Relaxed structures: P-421c Pd4S(100) on Fm-3m Cu(100)

2 cells of Pd4S(100) on 9 of Cu(100), with [01-1] along [011]; the film is strained by +4.2% and −4.4% in the plane and +0.6% along its normal. The learned potential PET-MAD placed the film on the substrate, for up to three pairs of terminations. DFT then relaxed up to 6 Å on each side of the interface, with the rest of the substrate held and the rest of the film rigid, and the same atoms of each slab alone.

The interface (63 Cu, 40 Pd and 10 S atoms), relaxed in r2SCAN+rVV10:
113
Lattice="7.5718 0 0 0 7.5718 0 0 0 38.4" pbc="T T F"
Cu 0 2.523 7.147
Cu 2.524 2.523 7.147
Cu 5.048 2.523 7.147
Cu 0 5.047 7.147
Cu 2.524 5.047 7.147
Cu 5.048 5.047 7.147
Cu 0 7.57 7.147
Cu 2.524 7.57 7.147
Cu 5.048 7.57 7.147
Cu 1.261 1.261 8.865
Cu 3.785 1.261 8.865
Cu 6.309 1.261 8.865
Cu 1.261 3.784 8.865
Cu 3.785 3.784 8.865
Cu 6.309 3.784 8.865
Cu 1.261 6.308 8.865
Cu 3.785 6.308 8.865
Cu 6.309 6.308 8.865
Cu 0.001 0.001 10.642
Cu 2.525 0.001 10.642
Cu 5.048 0.001 10.642
Cu 0.001 2.525 10.642
Cu 2.525 2.525 10.642
Cu 5.048 2.525 10.642
Cu 0.001 5.049 10.642
Cu 2.525 5.049 10.642
Cu 5.048 5.049 10.642
Cu 1.262 1.262 12.396
Cu 3.786 1.262 12.396
Cu 6.31 1.262 12.396
Cu 1.262 3.786 12.396
Cu 3.786 3.786 12.396
Cu 6.31 3.786 12.396
Cu 1.262 6.31 12.396
Cu 3.786 6.31 12.396
Cu 6.31 6.31 12.396
Cu 0.012 0.009 14.159
Cu 5.059 0.011 14.17
Cu 2.538 2.516 14.175
Cu 5.034 2.529 14.195
Cu 7.553 2.549 14.162
Cu 2.519 5.018 14.19
Cu 5.032 5.035 14.176
Cu 7.562 5.055 14.191
Cu 2.555 7.539 14.172
Cu 1.288 1.247 15.838
Cu 1.207 3.765 15.932
Cu 3.812 6.232 15.947
Cu 6.319 6.373 15.884
Cu 3.835 1.193 15.976
Cu 6.348 1.354 15.96
Cu 3.737 3.706 16.032
Cu 6.21 3.837 15.998
Cu 1.304 6.306 15.97
Cu 5.251 0.008 17.635
Cu 7.43 5.217 17.616
Cu 0.217 0.223 17.69
Cu 2.412 2.208 17.66
Cu 7.541 2.7 17.729
Cu 2.371 4.818 17.774
Cu 4.883 5.097 17.828
Cu 2.717 7.31 17.801
Cu 5.006 2.538 17.947
Pd 6.729 6.646 19.61
Pd 0.686 4.329 19.745
Pd 4.266 0.652 19.778
Pd 3.128 3.105 19.775
Pd 1.535 0.5 19.933
Pd 6.717 1.854 19.957
Pd 3.033 5.794 20.026
Pd 5.532 4.244 20.137
S 1.238 2.495 21.011
S 5.025 6.327 21.082
Pd 0.675 6.098 21.797
Pd 4.472 2.299 21.894
Pd 6.29 0.336 22.302
Pd 2.482 4.125 22.326
Pd 7.254 3.356 22.525
Pd 3.467 7.179 22.571
Pd 1.357 1.158 22.828
Pd 5.15 4.953 22.875
S 5.621 2.183 23.817
S 1.807 5.976 23.781
Pd 3.317 2.47 24.411
Pd 7.122 6.266 24.402
Pd 4.872 0.241 24.886
Pd 1.086 4.027 24.886
Pd 7.425 1.473 25.07
Pd 3.639 5.259 25.07
Pd 5.869 3.706 25.524
Pd 2.083 7.492 25.524
S 1.839 2.232 26.259
S 5.625 6.018 26.259
Pd 4.155 1.976 27.016
Pd 0.369 5.762 27.016
Pd 6.398 0.384 27.469
Pd 2.612 4.17 27.469
Pd 0.019 2.978 27.591
Pd 3.805 6.764 27.591
Pd 1.642 0.802 28.083
Pd 5.427 4.587 28.083
S 5.645 2.191 28.833
S 1.859 5.977 28.833
Pd 3.519 2.527 29.776
Pd 7.305 6.313 29.776
Pd 4.967 0.211 30.012
Pd 1.181 3.997 30.012
Pd 7.45 1.517 30.191
Pd 3.665 5.303 30.191
Pd 2.242 0.047 30.578
Pd 6.028 3.833 30.578
S 1.797 2.176 31.293
S 5.583 5.962 31.293

The strained slab of P-421c Pd4S(100) alone (40 Pd and 10 S atoms), relaxed in r2SCAN+rVV10:
50
Lattice="7.5718 0 0 0 7.5718 0 0 0 25.6" pbc="T T F"
Pd 3.39 2.955 6.838
Pd 7.178 6.742 6.842
Pd 4.666 0.598 7.285
Pd 0.876 4.383 7.29
Pd 1.96 0.397 7.441
Pd 5.744 4.181 7.439
Pd 7.078 1.871 7.757
Pd 3.29 5.656 7.756
S 1.664 2.479 8.139
S 5.446 6.264 8.136
Pd 4.521 2.462 9.23
Pd 0.736 6.249 9.232
Pd 6.155 0.258 9.781
Pd 2.37 4.044 9.783
Pd 7.059 3.603 10.031
Pd 3.274 7.389 10.031
Pd 1.169 1.458 10.123
Pd 4.956 5.245 10.123
S 5.638 2.092 11.179
S 1.852 5.878 11.18
Pd 3.35 2.308 11.779
Pd 7.136 6.095 11.779
Pd 4.888 0.085 12.29
Pd 1.103 3.871 12.29
Pd 7.442 1.317 12.474
Pd 3.656 5.103 12.474
Pd 5.885 3.55 12.928
Pd 2.099 7.336 12.928
S 1.856 2.076 13.663
S 5.642 5.862 13.663
Pd 4.172 1.82 14.421
Pd 0.386 5.606 14.421
Pd 6.414 0.228 14.873
Pd 2.628 4.014 14.873
Pd 0.035 2.822 14.996
Pd 3.821 6.608 14.996
Pd 1.658 0.645 15.488
Pd 5.444 4.431 15.488
S 5.662 2.035 16.238
S 1.876 5.821 16.238
Pd 3.536 2.371 17.18
Pd 7.322 6.157 17.18
Pd 4.984 0.055 17.417
Pd 1.198 3.841 17.417
Pd 7.467 1.361 17.595
Pd 3.681 5.147 17.595
Pd 6.044 3.677 17.983
Pd 2.258 7.463 17.983
S 1.813 2.02 18.698
S 5.599 5.806 18.698

The interface (63 Cu, 40 Pd and 10 S atoms), relaxed in r2SCAN+rVV10:
113
Lattice="7.5718 0 0 0 7.5718 0 0 0 38.4" pbc="T T F"
Cu 0 2.523 7.338
Cu 2.524 2.523 7.338
Cu 5.048 2.523 7.338
Cu 0 5.047 7.338
Cu 2.524 5.047 7.338
Cu 5.048 5.047 7.338
Cu 0 7.57 7.338
Cu 2.524 7.57 7.338
Cu 5.048 7.57 7.338
Cu 1.261 1.261 9.056
Cu 3.785 1.261 9.056
Cu 6.309 1.261 9.056
Cu 1.261 3.784 9.056
Cu 3.785 3.784 9.056
Cu 6.309 3.784 9.056
Cu 1.261 6.308 9.056
Cu 3.785 6.308 9.056
Cu 6.309 6.308 9.056
Cu 0.001 0.001 10.833
Cu 2.525 0.001 10.833
Cu 5.048 0.001 10.833
Cu 0.001 2.525 10.833
Cu 2.525 2.525 10.833
Cu 5.048 2.525 10.833
Cu 0.001 5.049 10.833
Cu 2.525 5.049 10.833
Cu 5.048 5.049 10.833
Cu 1.262 1.262 12.587
Cu 3.786 1.262 12.587
Cu 6.31 1.262 12.587
Cu 1.262 3.786 12.587
Cu 3.786 3.786 12.587
Cu 6.31 3.786 12.587
Cu 1.262 6.31 12.587
Cu 3.786 6.31 12.587
Cu 6.31 6.31 12.587
Cu 5.062 7.56 14.337
Cu 2.535 0.004 14.382
Cu 2.505 2.543 14.372
Cu 5.039 2.549 14.351
Cu 7.556 2.52 14.368
Cu 7.568 5.043 14.374
Cu 2.528 5.063 14.37
Cu 5.065 5.051 14.382
Cu 0.021 7.54 14.367
Cu 6.287 1.21 16.042
Cu 1.246 1.242 16.137
Cu 3.806 1.323 16.085
Cu 1.196 3.796 16.146
Cu 3.745 3.847 16.15
Cu 3.882 6.345 16.142
Cu 6.261 3.781 16.193
Cu 1.319 6.284 16.178
Cu 6.387 6.267 16.209
Cu 2.711 0.145 17.812
Cu 7.302 2.278 17.843
Cu 2.417 2.588 17.898
Cu 4.821 2.558 17.941
Cu 2.548 5.09 17.923
Cu 5.307 0.156 17.951
Cu 5.083 5.064 18.014
Cu 0.168 7.426 18.012
Cu 0.04 4.955 18.102
S 0.887 3.105 19.508
S 4.18 6.743 19.579
Pd 6.093 3.429 19.903
Pd 1.853 6.695 19.88
Pd 6.437 6.176 20.212
Pd 3.696 4.607 20.319
Pd 0.041 1.108 20.353
Pd 2.639 2.07 20.544
Pd 4.934 0.848 20.937
Pd 0.863 4.528 21.203
S 4.532 3.012 21.856
S 0.614 6.877 21.903
Pd 2.975 6.588 22.431
Pd 6.748 2.722 22.531
Pd 5.236 5.037 22.877
Pd 1.426 1.239 22.988
Pd 2.681 3.788 23.163
Pd 6.391 7.558 23.165
Pd 4.168 1.509 23.616
Pd 0.422 5.348 23.682
S 4.444 6.787 24.342
S 0.699 3.045 24.368
Pd 5.95 3.285 25.099
Pd 2.164 7.071 25.099
Pd 7.512 1.057 25.567
Pd 3.726 4.843 25.567
Pd 2.493 2.289 25.751
Pd 6.279 6.075 25.751
Pd 4.723 0.736 26.205
Pd 0.937 4.522 26.205
S 4.505 3.031 26.855
S 0.719 6.817 26.855
Pd 0.118 2.361 27.893
Pd 3.904 6.146 27.893
Pd 2.247 0.653 27.959
Pd 6.032 4.439 27.959
Pd 2.697 3.544 28.255
Pd 6.483 7.33 28.255
Pd 4.93 1.916 28.765
Pd 1.144 5.701 28.765
S 1.132 2.752 29.905
S 4.918 6.538 29.905
Pd 0.516 0.612 30.31
Pd 4.302 4.398 30.31
Pd 6.614 3.117 30.565
Pd 2.828 6.903 30.565
Pd 3.077 2.015 30.716
Pd 6.863 5.801 30.716
Pd 5.414 0.761 31.12
Pd 1.628 4.547 31.12

The strained slab of P-421c Pd4S(100) alone (40 Pd and 10 S atoms), relaxed in r2SCAN+rVV10:
50
Lattice="7.5718 0 0 0 7.5718 0 0 0 25.6" pbc="T T F"
S 0.674 3.011 6.922
S 4.46 6.796 6.922
Pd 6.079 3.43 7.587
Pd 2.293 7.216 7.588
Pd 7.541 1.113 8.044
Pd 3.755 4.898 8.045
Pd 2.461 2.358 8.24
Pd 6.246 6.144 8.24
Pd 4.751 0.851 8.521
Pd 0.965 4.636 8.522
S 4.479 3.062 9.333
S 0.693 6.849 9.333
Pd 6.811 2.822 10.13
Pd 3.026 6.608 10.13
Pd 1.455 1.227 10.607
Pd 5.242 5.013 10.607
Pd 6.447 0.033 10.718
Pd 2.661 3.82 10.718
Pd 4.232 1.585 11.194
Pd 0.446 5.371 11.194
S 0.713 3.059 11.927
S 4.499 6.845 11.927
Pd 5.961 3.288 12.673
Pd 2.176 7.074 12.673
Pd 7.523 1.059 13.141
Pd 3.737 4.845 13.141
Pd 2.504 2.292 13.325
Pd 6.29 6.078 13.325
Pd 4.734 0.739 13.779
Pd 0.948 4.524 13.779
S 4.516 3.034 14.429
S 0.73 6.82 14.429
Pd 2.258 0.656 15.533
Pd 0.13 2.363 15.467
Pd 6.043 4.442 15.533
Pd 3.916 6.149 15.467
Pd 2.708 3.546 15.829
Pd 6.494 7.332 15.829
Pd 4.941 1.918 16.339
Pd 1.155 5.704 16.339
S 1.143 2.755 17.479
S 4.929 6.541 17.479
Pd 0.527 0.614 17.884
Pd 4.313 4.4 17.884
Pd 6.625 3.12 18.139
Pd 2.839 6.906 18.139
Pd 3.088 2.018 18.29
Pd 6.874 5.804 18.29
Pd 5.425 0.764 18.694
Pd 1.639 4.55 18.694
